Relaxed structures from a DFT study of these cases:
- a 2-atom Ag cluster on bare cubic TaN(100), distorted
- a single Ag adatom on bare cubic TaN(100), distorted
- a 3-atom Ag cluster on bare cubic TaN(100), distorted
- a 4-atom Ag cluster on bare cubic TaN(100), distorted
- a 5-atom Ag cluster on bare cubic TaN(100), distorted
- a 6-atom Ag cluster on bare cubic TaN(100), distorted

They can include metastable forms and reference structures, such as a clean host or a free molecule. Learned potentials proposed many of the starting structures, and made any amorphous part.

A slab (Ag4N48Ta48, net moment 0.7 μB), relaxed in r2SCAN+rVV10 with the first 32 atoms held:
100
Lattice="12.4087 0 0 0 12.4087 0 0 0 23.4" pbc="T T F"
N 0 0 2
N 3.102 0 2
N 6.204 0 2
N 9.307 0 2
Ta 1.551 1.551 2
Ta 4.653 1.551 2
Ta 7.755 1.551 2
Ta 10.858 1.551 2
N 0 3.102 2
N 3.102 3.102 2
N 6.204 3.102 2
N 9.307 3.102 2
Ta 1.551 4.653 2
Ta 4.653 4.653 2
Ta 7.755 4.653 2
Ta 10.858 4.653 2
N 0 6.204 2
N 3.102 6.204 2
N 6.204 6.204 2
N 9.307 6.204 2
Ta 1.551 7.755 2
Ta 4.653 7.755 2
Ta 7.755 7.755 2
Ta 10.858 7.755 2
N 0 9.306 2
N 3.102 9.306 2
N 6.204 9.306 2
N 9.307 9.306 2
Ta 1.551 10.858 2
Ta 4.653 10.858 2
Ta 7.755 10.858 2
Ta 10.858 10.858 2
Ta 2.897 0.026 4.136
Ta 9.156 0.008 4.12
N 4.624 1.376 4.136
N 10.861 1.393 4.126
N 7.772 1.723 4.139
N 1.565 1.76 4.108
Ta 3.303 3.112 4.134
Ta 9.472 3.107 4.095
N 1.567 4.463 4.148
N 7.765 4.492 4.134
N 4.632 4.844 4.116
N 10.855 4.828 4.141
Ta 2.9 6.195 4.14
Ta 9.152 6.204 4.115
N 4.627 7.563 4.132
N 10.852 7.602 4.131
N 1.603 7.94 4.105
N 7.76 7.936 4.138
Ta 3.32 9.313 4.142
Ta 9.451 9.32 4.113
N 1.607 10.686 4.125
N 10.857 11.033 4.134
N 4.628 11.064 4.107
Ta 0.134 0.019 4.223
Ta 6.096 3.103 4.22
Ta 0.132 6.194 4.224
Ta 6.057 9.312 4.209
Ta 12.33 9.316 4.232
N 7.752 10.697 4.154
Ta 6.311 0.022 4.278
Ta 12.279 3.111 4.32
Ta 6.312 6.199 4.275
Ta 1.456 1.538 6.211
Ta 4.753 1.539 6.236
N 9.261 3.109 6.216
Ta 1.466 4.653 6.232
Ta 4.758 4.66 6.223
Ta 4.743 7.715 6.224
Ta 7.646 7.675 6.228
Ta 1.436 7.827 6.216
Ta 10.98 7.867 6.237
Ta 10.986 10.748 6.24
Ta 1.441 10.778 6.228
Ta 4.749 10.884 6.21
Ta 7.655 10.937 6.235
Ta 7.687 1.427 6.311
Ta 10.922 1.659 6.346
Ta 10.933 4.548 6.349
Ta 7.692 4.779 6.308
N 9.321 6.272 6.293
N 9.324 12.352 6.297
N 3.069 -0.001 6.372
N 3.148 3.103 6.38
N 3.071 6.204 6.38
N 3.133 9.306 6.389
N 9.308 9.311 6.361
N 6.231 3.103 6.624
N 12.375 6.214 6.561
N 6.226 9.306 6.588
N 12.375 12.398 6.56
N 0.084 3.099 6.727
N 6.149 6.212 6.769
N 6.146 12.396 6.764
N 0.032 9.303 6.898
Ag 9.499 1.731 8.808
Ag 7.047 3.103 8.77
Ag 9.482 4.515 8.806
Ag 8.479 3.12 10.968

A slab (Ag4N48Ta48), relaxed in RPBE with the first 32 atoms held:
100
Lattice="12.4087 0 0 0 12.4087 0 0 0 23.4" pbc="T T F"
N 0 0 2
N 3.102 0 2
N 6.204 0 2
N 9.307 0 2
Ta 1.551 1.551 2
Ta 4.653 1.551 2
Ta 7.755 1.551 2
Ta 10.858 1.551 2
N 0 3.102 2
N 3.102 3.102 2
N 6.204 3.102 2
N 9.307 3.102 2
Ta 1.551 4.653 2
Ta 4.653 4.653 2
Ta 7.755 4.653 2
Ta 10.858 4.653 2
N 0 6.204 2
N 3.102 6.204 2
N 6.204 6.204 2
N 9.307 6.204 2
Ta 1.551 7.755 2
Ta 4.653 7.755 2
Ta 7.755 7.755 2
Ta 10.858 7.755 2
N 0 9.306 2
N 3.102 9.306 2
N 6.204 9.306 2
N 9.307 9.306 2
Ta 1.551 10.858 2
Ta 4.653 10.858 2
Ta 7.755 10.858 2
Ta 10.858 10.858 2
Ta 2.934 0.014 4.181
Ta 9.175 0.014 4.175
N 4.638 1.389 4.172
N 10.865 1.405 4.157
N 1.547 1.728 4.168
N 7.762 1.702 4.177
Ta 3.259 3.102 4.182
Ta 9.443 3.102 4.153
N 1.547 4.476 4.168
N 7.761 4.502 4.177
N 4.638 4.814 4.172
N 10.865 4.799 4.157
Ta 2.934 6.19 4.181
Ta 9.175 6.19 4.175
N 4.639 7.575 4.166
N 10.85 7.603 4.176
N 1.589 7.918 4.159
N 7.757 7.906 4.173
Ta 3.284 9.306 4.189
Ta 9.434 9.306 4.168
N 1.589 10.695 4.159
N 7.757 10.707 4.174
N 4.639 11.037 4.166
N 10.85 11.01 4.176
Ta 0.112 0.009 4.272
Ta 6.301 0.015 4.32
Ta 6.115 3.102 4.278
Ta 0.112 6.195 4.272
Ta 6.302 6.189 4.32
Ta 6.077 9.306 4.253
Ta 12.332 9.306 4.267
Ta 12.282 3.102 4.381
Ta 1.477 1.55 6.308
Ta 4.737 1.545 6.319
N 9.259 3.102 6.334
Ta 1.478 4.654 6.308
Ta 4.737 4.659 6.319
Ta 4.736 7.731 6.309
Ta 7.664 7.696 6.307
Ta 1.453 7.819 6.311
Ta 10.975 7.854 6.325
Ta 1.454 10.793 6.311
Ta 10.975 10.759 6.325
Ta 4.736 10.881 6.309
Ta 7.664 10.916 6.307
Ta 7.687 1.47 6.407
Ta 10.902 1.618 6.44
Ta 10.902 4.586 6.44
Ta 7.687 4.734 6.407
N 9.32 6.256 6.402
N 9.32 12.356 6.402
N 3.133 3.102 6.501
N 3.075 6.208 6.483
N 3.132 9.306 6.498
N 9.301 9.306 6.466
N 3.075 12.404 6.482
N 12.389 6.215 6.676
N 6.221 9.306 6.726
N 12.389 12.398 6.676
N 0.054 3.102 6.796
N 6.212 3.102 6.775
N 6.162 6.214 6.864
N 6.162 12.398 6.865
N 0.03 9.306 7.003
Ag 7.212 3.102 9.038
Ag 9.701 1.665 9.072
Ag 9.701 4.539 9.072
Ag 8.674 3.102 11.335

A slab (Ag5N48Ta48), relaxed in PBEsol with the first 32 atoms held:
101
Lattice="12.4087 0 0 0 12.4087 0 0 0 23.4" pbc="T T F"
N 0 0 2
N 3.102 0 2
N 6.204 0 2
N 9.307 0 2
Ta 1.551 1.551 2
Ta 4.653 1.551 2
Ta 7.755 1.551 2
Ta 10.858 1.551 2
N 0 3.102 2
N 3.102 3.102 2
N 6.204 3.102 2
N 9.307 3.102 2
Ta 1.551 4.653 2
Ta 4.653 4.653 2
Ta 7.755 4.653 2
Ta 10.858 4.653 2
N 0 6.204 2
N 3.102 6.204 2
N 6.204 6.204 2
N 9.307 6.204 2
Ta 1.551 7.755 2
Ta 4.653 7.755 2
Ta 7.755 7.755 2
Ta 10.858 7.755 2
N 0 9.306 2
N 3.102 9.306 2
N 6.204 9.306 2
N 9.307 9.306 2
Ta 1.551 10.858 2
Ta 4.653 10.858 2
Ta 7.755 10.858 2
Ta 10.858 10.858 2
Ta 6.357 0.01 4.14
N 4.665 1.374 4.095
N 10.863 1.386 4.121
N 1.535 1.718 4.114
N 7.737 1.72 4.115
Ta 6.04 3.101 4.13
Ta 12.252 3.105 4.143
N 1.55 4.478 4.098
N 7.742 4.483 4.127
N 4.643 4.819 4.087
N 10.853 4.815 4.123
N 4.655 7.583 4.108
N 10.864 7.582 4.11
N 1.532 7.922 4.121
N 7.739 7.92 4.119
Ta 6.05 9.305 4.128
Ta 12.248 9.306 4.14
N 1.535 10.689 4.121
N 7.743 10.687 4.122
N 4.66 11.025 4.11
N 10.86 11.028 4.108
Ta 0.147 0.007 4.161
Ta 2.985 0.017 4.229
Ta 9.185 0.009 4.218
Ta 3.243 3.092 4.163
Ta 9.407 3.097 4.216
Ta 0.142 6.191 4.165
Ta 2.976 6.186 4.222
Ta 6.342 6.191 4.152
Ta 9.184 6.194 4.211
Ta 3.221 9.305 4.19
Ta 9.425 9.304 4.181
Ta 10.791 1.538 6.216
Ta 10.776 4.676 6.218
Ta 1.585 7.734 6.21
Ta 7.823 7.699 6.209
Ta 10.793 7.737 6.204
Ta 4.585 7.789 6.194
Ta 4.577 10.81 6.197
Ta 1.593 10.883 6.207
Ta 7.843 10.911 6.216
Ta 10.802 10.863 6.202
Ta 1.643 1.471 6.293
Ta 4.599 1.534 6.288
Ta 7.84 1.478 6.294
N 3.084 3.116 6.327
N 6.213 3.096 6.26
N 12.354 3.107 6.344
Ta 1.589 4.74 6.288
Ta 4.606 4.683 6.281
Ta 7.808 4.719 6.264
N 6.205 12.326 6.349
N 6.205 6.261 6.396
N 6.203 9.306 6.382
N 12.386 9.306 6.412
N 0.001 12.401 6.446
N 9.283 3.106 6.544
N 12.39 6.218 6.459
N 3.115 6.263 6.563
N 3.057 9.3 6.591
N 9.297 9.302 6.558
N 3.13 12.349 6.571
N 9.323 6.217 6.68
N 9.351 12.39 6.657
Ag 6.277 1.195 8.718
Ag 1.133 3.033 8.695
Ag 5.796 3.873 8.725
Ag 3.218 4.772 8.871
Ag 3.662 2.035 8.955

A slab (Ag5N48Ta48), relaxed in PBEsol with the first 32 atoms held:
101
Lattice="12.4087 0 0 0 12.4087 0 0 0 23.4" pbc="T T F"
N 0 0 2
N 3.102 0 2
N 6.204 0 2
N 9.307 0 2
Ta 1.551 1.551 2
Ta 4.653 1.551 2
Ta 7.755 1.551 2
Ta 10.858 1.551 2
N 0 3.102 2
N 3.102 3.102 2
N 6.204 3.102 2
N 9.307 3.102 2
Ta 1.551 4.653 2
Ta 4.653 4.653 2
Ta 7.755 4.653 2
Ta 10.858 4.653 2
N 0 6.204 2
N 3.102 6.204 2
N 6.204 6.204 2
N 9.307 6.204 2
Ta 1.551 7.755 2
Ta 4.653 7.755 2
Ta 7.755 7.755 2
Ta 10.858 7.755 2
N 0 9.306 2
N 3.102 9.306 2
N 6.204 9.306 2
N 9.307 9.306 2
Ta 1.551 10.858 2
Ta 4.653 10.858 2
Ta 7.755 10.858 2
Ta 10.858 10.858 2
Ta 9.165 0 4.143
N 4.642 1.377 4.113
N 10.851 1.391 4.117
N 1.559 1.722 4.108
N 7.76 1.718 4.111
N 1.567 4.488 4.114
N 7.757 4.487 4.09
N 4.653 4.821 4.095
N 10.849 4.823 4.111
N 4.652 7.587 4.094
N 10.848 7.585 4.111
N 1.567 7.921 4.114
N 7.758 7.921 4.09
N 1.559 10.687 4.108
N 7.76 10.691 4.111
N 4.642 11.031 4.113
N 10.851 11.018 4.117
Ta 0.124 0 4.183
Ta 2.943 0 4.152
Ta 6.325 0 4.198
Ta 3.259 3.104 4.163
Ta 6.074 3.118 4.209
Ta 9.441 3.112 4.162
Ta 12.292 3.108 4.195
Ta 0.127 6.204 4.187
Ta 2.958 6.204 4.154
Ta 6.345 6.204 4.177
Ta 9.148 6.204 4.16
Ta 3.259 9.304 4.163
Ta 6.074 9.29 4.209
Ta 9.441 9.297 4.162
Ta 12.292 9.3 4.195
Ta 7.714 1.493 6.202
Ta 1.498 1.552 6.2
Ta 4.695 1.561 6.206
Ta 10.924 1.593 6.207
Ta 1.473 4.645 6.21
Ta 10.922 4.595 6.207
Ta 1.472 7.764 6.21
Ta 10.922 7.814 6.207
Ta 4.695 10.847 6.205
Ta 10.924 10.816 6.208
Ta 1.498 10.856 6.2
Ta 7.715 10.915 6.202
Ta 4.683 4.59 6.278
Ta 7.712 4.718 6.297
Ta 7.711 7.689 6.297
Ta 4.682 7.818 6.278
N 3.081 0 6.43
N 9.325 0 6.425
N 3.089 3.081 6.432
N 9.315 3.09 6.426
N 3.049 6.204 6.375
N 6.134 6.204 6.367
N 9.369 6.204 6.357
N 3.089 9.327 6.433
N 9.315 9.318 6.426
N 6.245 3.066 6.506
N 6.245 9.343 6.506
N 6.179 0 6.591
N 12.398 0 6.564
N 0.019 3.089 6.637
N 12.389 6.204 6.556
N 0.019 9.319 6.638
Ag 4.121 6.204 8.72
Ag 6.044 4.228 8.841
Ag 7.96 6.204 8.831
Ag 6.045 8.18 8.841
Ag 5.964 6.204 10.703

A slab (Ag5N48Ta48), relaxed in PBEsol with the first 32 atoms held:
101
Lattice="12.4087 0 0 0 12.4087 0 0 0 23.4" pbc="T T F"
N 0 0 2
N 3.102 0 2
N 6.204 0 2
N 9.307 0 2
Ta 1.551 1.551 2
Ta 4.653 1.551 2
Ta 7.755 1.551 2
Ta 10.858 1.551 2
N 0 3.102 2
N 3.102 3.102 2
N 6.204 3.102 2
N 9.307 3.102 2
Ta 1.551 4.653 2
Ta 4.653 4.653 2
Ta 7.755 4.653 2
Ta 10.858 4.653 2
N 0 6.204 2
N 3.102 6.204 2
N 6.204 6.204 2
N 9.307 6.204 2
Ta 1.551 7.755 2
Ta 4.653 7.755 2
Ta 7.755 7.755 2
Ta 10.858 7.755 2
N 0 9.306 2
N 3.102 9.306 2
N 6.204 9.306 2
N 9.307 9.306 2
Ta 1.551 10.858 2
Ta 4.653 10.858 2
Ta 7.755 10.858 2
Ta 10.858 10.858 2
Ta 0.16 0.002 4.116
N 4.653 1.372 4.117
N 10.862 1.386 4.113
N 1.545 1.72 4.133
N 7.746 1.721 4.116
Ta 6.036 3.094 4.133
Ta 12.257 3.095 4.131
N 1.539 4.489 4.124
N 7.737 4.479 4.115
N 4.665 4.822 4.111
N 10.863 4.824 4.127
Ta 0.141 6.22 4.15
Ta 6.365 6.205 4.141
N 4.663 7.579 4.112
N 10.856 7.588 4.131
N 1.545 7.918 4.116
N 7.745 7.932 4.111
Ta 6.037 9.307 4.135
Ta 12.253 9.304 4.111
N 1.542 10.691 4.107
N 7.746 10.681 4.108
N 4.653 11.031 4.116
N 10.869 11.018 4.099
Ta 6.359 12.407 4.148
Ta 3.217 3.089 4.207
Ta 9.427 3.1 4.225
Ta 2.976 6.211 4.23
Ta 9.188 6.214 4.213
Ta 3.216 9.304 4.186
Ta 9.437 9.307 4.23
Ta 2.966 12.403 4.249
Ta 9.201 12.403 4.211
Ta 4.609 1.562 6.202
Ta 7.799 1.563 6.205
Ta 10.768 4.608 6.217
Ta 1.638 4.721 6.217
Ta 4.593 4.676 6.201
Ta 7.814 4.66 6.206
Ta 4.604 7.714 6.199
Ta 7.799 7.723 6.199
N 0.034 9.311 6.232
Ta 4.619 10.894 6.198
Ta 7.785 10.873 6.197
N 12.38 12.391 6.238
Ta 1.637 1.45 6.305
Ta 10.768 1.628 6.287
N 0.009 3.151 6.318
Ta 1.628 7.673 6.291
Ta 10.778 7.836 6.279
Ta 10.755 10.77 6.291
Ta 1.648 10.942 6.304
N 6.178 3.115 6.422
N 12.399 6.203 6.38
N 3.158 9.306 6.448
N 6.171 9.3 6.398
N 6.234 0.018 6.454
N 9.28 0.011 6.516
N 3.088 3.104 6.544
N 6.225 6.191 6.452
N 9.186 9.289 6.549
N 3.199 0.017 6.613
N 9.245 3.118 6.628
N 9.322 6.211 6.59
N 3.15 6.195 6.656
Ag 0.016 1.886 8.697
Ag 1.768 9.122 8.756
Ag 11.52 9.619 8.765
Ag 10.673 12.227 8.808
Ag 0.976 11.745 8.944

A slab (Ag5N48Ta48), relaxed in PBEsol with the first 32 atoms held:
101
Lattice="12.4087 0 0 0 12.4087 0 0 0 23.4" pbc="T T F"
N 0 0 2
N 3.102 0 2
N 6.204 0 2
N 9.307 0 2
Ta 1.551 1.551 2
Ta 4.653 1.551 2
Ta 7.755 1.551 2
Ta 10.858 1.551 2
N 0 3.102 2
N 3.102 3.102 2
N 6.204 3.102 2
N 9.307 3.102 2
Ta 1.551 4.653 2
Ta 4.653 4.653 2
Ta 7.755 4.653 2
Ta 10.858 4.653 2
N 0 6.204 2
N 3.102 6.204 2
N 6.204 6.204 2
N 9.307 6.204 2
Ta 1.551 7.755 2
Ta 4.653 7.755 2
Ta 7.755 7.755 2
Ta 10.858 7.755 2
N 0 9.306 2
N 3.102 9.306 2
N 6.204 9.306 2
N 9.307 9.306 2
Ta 1.551 10.858 2
Ta 4.653 10.858 2
Ta 7.755 10.858 2
Ta 10.858 10.858 2
Ta 6.368 0.003 4.104
N 4.664 1.384 4.113
N 10.868 1.375 4.115
N 1.542 1.725 4.116
N 7.754 1.719 4.123
Ta 6.053 3.089 4.127
Ta 12.248 3.103 4.136
N 1.541 4.481 4.114
N 7.748 4.485 4.132
N 4.668 4.819 4.127
N 10.873 4.829 4.116
Ta 0.169 6.207 4.133
Ta 6.36 6.212 4.116
N 4.663 7.583 4.127
N 10.872 7.584 4.118
N 1.549 7.928 4.119
N 7.749 7.923 4.122
Ta 6.047 9.308 4.114
Ta 12.251 9.307 4.139
N 1.551 10.681 4.119
N 7.752 10.693 4.113
N 4.663 11.021 4.113
N 10.864 11.028 4.113
Ta 0.167 12.403 4.134
Ta 3.004 -0.001 4.211
Ta 9.178 0 4.24
Ta 3.226 3.1 4.231
Ta 9.418 3.096 4.217
Ta 2.996 6.21 4.214
Ta 9.187 6.209 4.228
Ta 3.234 9.302 4.243
Ta 9.408 9.306 4.228
N 6.174 0.006 6.214
Ta 1.599 1.57 6.2
Ta 10.811 1.575 6.2
Ta 1.61 4.647 6.203
Ta 4.55 4.574 6.231
Ta 7.866 4.727 6.232
Ta 10.802 4.66 6.205
Ta 1.622 7.751 6.209
Ta 10.799 7.757 6.208
N 6.24 9.319 6.237
Ta 1.606 10.832 6.204
Ta 10.814 10.841 6.202
Ta 7.851 1.459 6.306
Ta 4.552 1.615 6.293
N 6.225 3.141 6.297
N 6.192 6.144 6.275
Ta 7.843 7.682 6.285
Ta 4.587 7.832 6.288
Ta 4.561 10.796 6.296
Ta 7.853 10.95 6.303
N 12.386 3.112 6.43
N 0.028 6.207 6.412
N 12.389 9.296 6.43
N 0.032 12.406 6.402
N 3.064 0.002 6.509
N 9.431 0.005 6.581
N 3.027 3.107 6.643
N 9.299 3.105 6.563
N 3.119 6.2 6.563
N 3.039 9.294 6.64
N 9.295 9.307 6.558
N 9.381 6.205 6.651
Ag 6.087 2.253 8.66
Ag 6.25 7.27 8.672
Ag 6.032 9.929 8.695
Ag 4.711 12.317 8.803
Ag 7.447 12.293 8.828

A slab (Ag5N48Ta48), relaxed in PBEsol with the first 32 atoms held:
101
Lattice="12.4087 0 0 0 12.4087 0 0 0 23.4" pbc="T T F"
N 0 0 2
N 3.102 0 2
N 6.204 0 2
N 9.307 0 2
Ta 1.551 1.551 2
Ta 4.653 1.551 2
Ta 7.755 1.551 2
Ta 10.858 1.551 2
N 0 3.102 2
N 3.102 3.102 2
N 6.204 3.102 2
N 9.307 3.102 2
Ta 1.551 4.653 2
Ta 4.653 4.653 2
Ta 7.755 4.653 2
Ta 10.858 4.653 2
N 0 6.204 2
N 3.102 6.204 2
N 6.204 6.204 2
N 9.307 6.204 2
Ta 1.551 7.755 2
Ta 4.653 7.755 2
Ta 7.755 7.755 2
Ta 10.858 7.755 2
N 0 9.306 2
N 3.102 9.306 2
N 6.204 9.306 2
N 9.307 9.306 2
Ta 1.551 10.858 2
Ta 4.653 10.858 2
Ta 7.755 10.858 2
Ta 10.858 10.858 2
Ta 2.941 0.007 4.139
Ta 9.158 0.009 4.136
N 4.646 1.379 4.116
N 10.856 1.385 4.112
N 1.556 1.73 4.11
N 7.768 1.716 4.108
Ta 3.266 3.102 4.138
Ta 9.466 3.102 4.117
N 1.556 4.474 4.11
N 7.768 4.488 4.107
N 4.646 4.825 4.116
N 10.856 4.819 4.112
Ta 2.942 6.197 4.139
Ta 9.159 6.195 4.136
N 4.642 7.578 4.114
N 10.853 7.587 4.121
N 1.575 7.927 4.115
N 7.767 7.926 4.122
Ta 3.273 9.306 4.137
Ta 9.454 9.306 4.131
N 1.575 10.686 4.115
N 7.767 10.687 4.122
N 4.641 11.035 4.114
N 10.853 11.025 4.12
Ta 0.118 0.012 4.212
Ta 6.325 0.005 4.226
Ta 6.105 3.102 4.215
Ta 12.273 3.102 4.25
Ta 0.118 6.192 4.212
Ta 6.326 6.199 4.226
Ta 6.083 9.306 4.195
Ta 12.302 9.306 4.205
Ta 1.502 1.515 6.201
Ta 4.707 1.541 6.204
Ta 1.502 4.689 6.202
Ta 4.707 4.663 6.204
Ta 7.669 7.705 6.212
Ta 1.489 7.765 6.202
Ta 4.718 7.759 6.202
Ta 10.956 7.83 6.21
Ta 1.489 10.848 6.202
Ta 10.955 10.783 6.21
Ta 4.718 10.853 6.202
Ta 7.668 10.907 6.212
Ta 7.68 1.465 6.284
Ta 10.928 1.635 6.308
N 9.275 3.102 6.257
Ta 10.928 4.571 6.307
Ta 7.68 4.737 6.283
N 9.322 6.256 6.332
N 9.321 12.357 6.332
N 3.133 3.102 6.402
N 3.082 6.215 6.422
N 3.127 9.306 6.417
N 9.311 9.306 6.377
N 3.082 12.398 6.422
N 6.194 3.102 6.539
N 0.111 3.102 6.568
N 6.149 6.223 6.625
N 12.392 6.215 6.552
N 6.218 9.306 6.582
N 6.149 12.39 6.625
N 12.391 12.399 6.551
N 0.052 9.306 6.667
Ag 9.186 1.171 8.749
Ag 7.21 3.101 8.746
Ag 9.181 5.035 8.749
Ag 11.122 3.106 8.874
Ag 9.07 3.103 10.676

A slab (Ag5N48Ta48), relaxed in PBEsol with the first 32 atoms held:
101
Lattice="12.4087 0 0 0 12.4087 0 0 0 23.4" pbc="T T F"
N 0 0 2
N 3.102 0 2
N 6.204 0 2
N 9.307 0 2
Ta 1.551 1.551 2
Ta 4.653 1.551 2
Ta 7.755 1.551 2
Ta 10.858 1.551 2
N 0 3.102 2
N 3.102 3.102 2
N 6.204 3.102 2
N 9.307 3.102 2
Ta 1.551 4.653 2
Ta 4.653 4.653 2
Ta 7.755 4.653 2
Ta 10.858 4.653 2
N 0 6.204 2
N 3.102 6.204 2
N 6.204 6.204 2
N 9.307 6.204 2
Ta 1.551 7.755 2
Ta 4.653 7.755 2
Ta 7.755 7.755 2
Ta 10.858 7.755 2
N 0 9.306 2
N 3.102 9.306 2
N 6.204 9.306 2
N 9.307 9.306 2
Ta 1.551 10.858 2
Ta 4.653 10.858 2
Ta 7.755 10.858 2
Ta 10.858 10.858 2
Ta 2.933 0 4.144
Ta 9.159 0 4.127
N 4.635 1.375 4.118
N 10.848 1.389 4.121
N 1.559 1.727 4.109
N 7.762 1.719 4.114
Ta 9.445 3.114 4.149
N 1.569 4.485 4.117
N 7.758 4.483 4.092
N 4.65 4.825 4.096
N 10.843 4.828 4.115
Ta 2.951 6.204 4.14
Ta 9.14 6.204 4.144
N 4.65 7.584 4.096
N 10.843 7.58 4.115
N 1.569 7.923 4.117
N 7.758 7.926 4.092
Ta 9.445 9.294 4.149
N 1.559 10.681 4.109
N 7.762 10.689 4.114
N 4.635 11.033 4.118
N 10.847 11.019 4.121
Ta 0.12 0 4.194
Ta 6.316 0 4.207
Ta 3.264 3.106 4.151
Ta 6.075 3.123 4.226
Ta 12.295 3.113 4.205
Ta 0.122 6.204 4.198
Ta 6.343 6.204 4.188
Ta 3.265 9.302 4.15
Ta 6.075 9.285 4.226
Ta 12.295 9.295 4.205
Ta 7.696 1.483 6.202
Ta 1.485 1.551 6.199
Ta 4.714 1.552 6.208
Ta 10.94 1.597 6.208
Ta 10.934 4.587 6.208
Ta 1.454 4.65 6.212
Ta 1.454 7.758 6.211
Ta 10.934 7.821 6.208
Ta 10.94 10.811 6.208
Ta 1.485 10.857 6.199
Ta 4.714 10.857 6.208
Ta 7.696 10.925 6.202
Ta 4.694 4.578 6.281
Ta 7.688 4.72 6.299
N 9.355 6.204 6.325
Ta 7.688 7.688 6.299
Ta 4.694 7.831 6.281
N 3.076 0 6.413
N 9.317 0 6.401
N 3.092 3.078 6.406
N 9.317 3.089 6.399
N 3.043 6.204 6.352
N 6.115 6.204 6.379
N 3.093 9.33 6.406
N 9.317 9.32 6.399
N 6.252 3.06 6.527
N 6.252 9.348 6.528
N 6.175 0 6.634
N 12.391 0 6.58
N 12.375 6.204 6.572
N 0.025 3.088 6.664
N 0.025 9.32 6.663
Ag 4.081 6.204 8.709
Ag 7.912 6.204 8.839
Ag 5.999 4.228 8.859
Ag 5.999 8.18 8.859
Ag 5.91 6.204 10.715

A slab (Ag5N48Ta48, net moment 0.4 μB), relaxed in r2SCAN+rVV10 with the first 32 atoms held:
101
Lattice="12.4087 0 0 0 12.4087 0 0 0 23.4" pbc="T T F"
N 0 0 2
N 3.102 0 2
N 6.204 0 2
N 9.307 0 2
Ta 1.551 1.551 2
Ta 4.653 1.551 2
Ta 7.755 1.551 2
Ta 10.858 1.551 2
N 0 3.102 2
N 3.102 3.102 2
N 6.204 3.102 2
N 9.307 3.102 2
Ta 1.551 4.653 2
Ta 4.653 4.653 2
Ta 7.755 4.653 2
Ta 10.858 4.653 2
N 0 6.204 2
N 3.102 6.204 2
N 6.204 6.204 2
N 9.307 6.204 2
Ta 1.551 7.755 2
Ta 4.653 7.755 2
Ta 7.755 7.755 2
Ta 10.858 7.755 2
N 0 9.306 2
N 3.102 9.306 2
N 6.204 9.306 2
N 9.307 9.306 2
Ta 1.551 10.858 2
Ta 4.653 10.858 2
Ta 7.755 10.858 2
Ta 10.858 10.858 2
Ta 0.197 0.002 4.134
Ta 6.373 0.009 4.098
N 4.661 1.39 4.116
N 10.881 1.37 4.147
N 1.531 1.746 4.112
N 7.748 1.733 4.146
Ta 6.045 3.098 4.118
Ta 12.221 3.111 4.132
N 1.533 4.476 4.139
N 4.668 4.833 4.14
N 10.884 4.854 4.112
Ta 0.206 6.216 4.129
Ta 6.374 6.215 4.106
N 4.667 7.587 4.142
N 10.893 7.581 4.146
N 7.746 7.938 4.145
N 1.537 7.954 4.122
Ta 6.04 9.314 4.107
Ta 12.226 9.325 4.135
N 7.757 10.7 4.117
N 4.662 11.032 4.131
N 10.865 11.059 4.109
Ta 2.992 0.004 4.227
Ta 9.428 3.101 4.238
N 7.751 4.489 4.157
Ta 2.986 6.215 4.232
N 1.545 10.675 4.15
Ta 9.177 0.014 4.287
Ta 3.222 3.11 4.272
Ta 9.191 6.22 4.269
Ta 3.232 9.312 4.289
Ta 9.421 9.312 4.25
N 6.165 0.015 6.207
Ta 1.623 1.572 6.205
Ta 10.795 1.572 6.226
Ta 1.626 4.629 6.227
Ta 10.782 4.645 6.208
Ta 1.648 7.75 6.219
Ta 10.783 7.75 6.231
N 6.24 9.329 6.232
Ta 1.623 10.822 6.231
Ta 10.797 10.819 6.206
Ta 7.868 1.426 6.339
Ta 4.544 1.647 6.31
N 6.218 3.144 6.292
Ta 4.532 4.554 6.253
Ta 7.87 4.753 6.257
N 6.191 6.154 6.256
Ta 7.866 7.66 6.314
Ta 4.576 7.868 6.31
Ta 4.544 10.773 6.323
Ta 7.859 10.979 6.324
N 0.041 -0.001 6.389
N 12.383 3.111 6.427
N 0.036 6.208 6.392
N 12.385 9.295 6.426
N 3.081 0.003 6.537
N 9.279 3.1 6.6
N 3.135 6.202 6.588
N 9.277 9.308 6.596
N 3.016 3.106 6.742
N 9.407 6.196 6.728
N 3.02 9.293 6.737
N 9.466 12.404 6.653
Ag 6.075 2.252 8.713
Ag 6.261 7.224 8.706
Ag 5.991 9.893 8.748
Ag 4.686 12.304 8.841
Ag 7.432 12.266 8.882
